Relaxed point defects in CaSnO3 (Pnma)

Each is one defect in a periodic cell, named by the atoms that it adds and removes. Nearby atoms may have rearranged, and its site needn't be the most stable one. Unless it was free, the lattice is the bulk crystal's, which may come from another functional.

Sn in place of one Ca atom (Ca15O48Sn17, charge +1, atomic moments summing to 0.9 μB), loosely relaxed in r2SCAN:
80
Lattice="0 0 11.0263 -5.6838 -7.8943 5.5131 5.6838 -7.8943 5.5131" pbc="T T T"
O 0.223 -1.958 3.322
O 1.699 -4.367 3.825
O -1.14 -4.367 4.424
Ca 0.304 -5.922 5.444
Sn -2.836 -3.947 5.513
Sn 2.839 -3.95 5.489
Ca -0.296 -1.999 5.584
O 2.627 -5.923 6.043
O -3.055 -5.923 6.075
O -4.523 -8.331 6.615
O 1.143 -8.303 6.601
O 1.142 -3.547 6.6
O -1.718 -8.306 7.202
O 3.978 -8.307 7.171
O -1.718 -3.54 7.203
O -0.204 -5.923 7.714
Ca -3.143 -9.914 8.167
Ca 2.535 -9.85 8.198
Sn 5.681 -7.895 8.244
Sn -0.003 -7.893 8.275
Ca -2.518 -5.924 8.339
Ca 3.109 -5.923 8.293
Sn -0.003 -3.952 8.275
Sn 0.011 -0.02 8.254
O 0.217 -9.858 8.847
O 0.216 -1.988 8.848
O 1.683 -12.275 9.37
O 1.712 -7.474 9.36
O 1.711 -4.373 9.361
O -4.073 -7.368 9.452
O -1.148 -12.297 9.894
O -1.17 -7.449 9.935
O -1.171 -4.4 9.934
O 4.583 -7.418 9.967
O -2.614 -9.871 10.43
O 3.075 -9.857 10.46
Ca 0.313 -13.817 10.932
Ca 0.307 -5.924 10.946
Sn -2.836 -7.918 11.042
Sn 2.84 -7.885 11.034
Sn 2.839 -3.961 11.035
Ca -0.295 -9.869 11.103
Ca -0.295 -1.974 11.103
O -3.156 -5.923 11.619
O 2.606 -5.923 11.613
O 1.161 -11.408 12.129
O -4.505 -8.399 12.143
O 1.143 -8.325 12.117
O 1.143 -3.518 12.117
O -1.706 -11.432 12.684
O -1.693 -8.338 12.692
O 4.002 -8.325 12.676
O -1.694 -3.507 12.692
O -0.233 -13.816 13.192
O -0.247 -5.922 13.205
Ca -3.149 -9.889 13.711
Ca 2.541 -9.825 13.68
Sn -0.003 -11.843 13.757
Sn -0.004 -7.896 13.779
Sn -0.004 -3.948 13.779
Ca -2.542 -5.922 13.89
Ca 3.158 -5.923 13.866
O 0.223 -9.886 14.348
O -3.999 -7.464 14.883
O 1.7 -7.478 14.851
O 1.608 -12.374 14.969
O 4.536 -7.444 15.406
O -1.102 -12.319 15.479
O -1.139 -7.478 15.451
O 3.069 -9.869 15.943
O -2.61 -9.883 15.973
Sn 0.33 -13.814 16.385
Sn -2.835 -7.899 16.539
Sn 2.839 -7.897 16.516
Sn 2.849 -11.822 16.556
Ca -0.297 -9.848 16.61
O 1.176 -11.347 17.653
O -1.682 -11.415 18.189
O -0.167 -13.817 18.598
Sn 0.01 -11.826 19.28
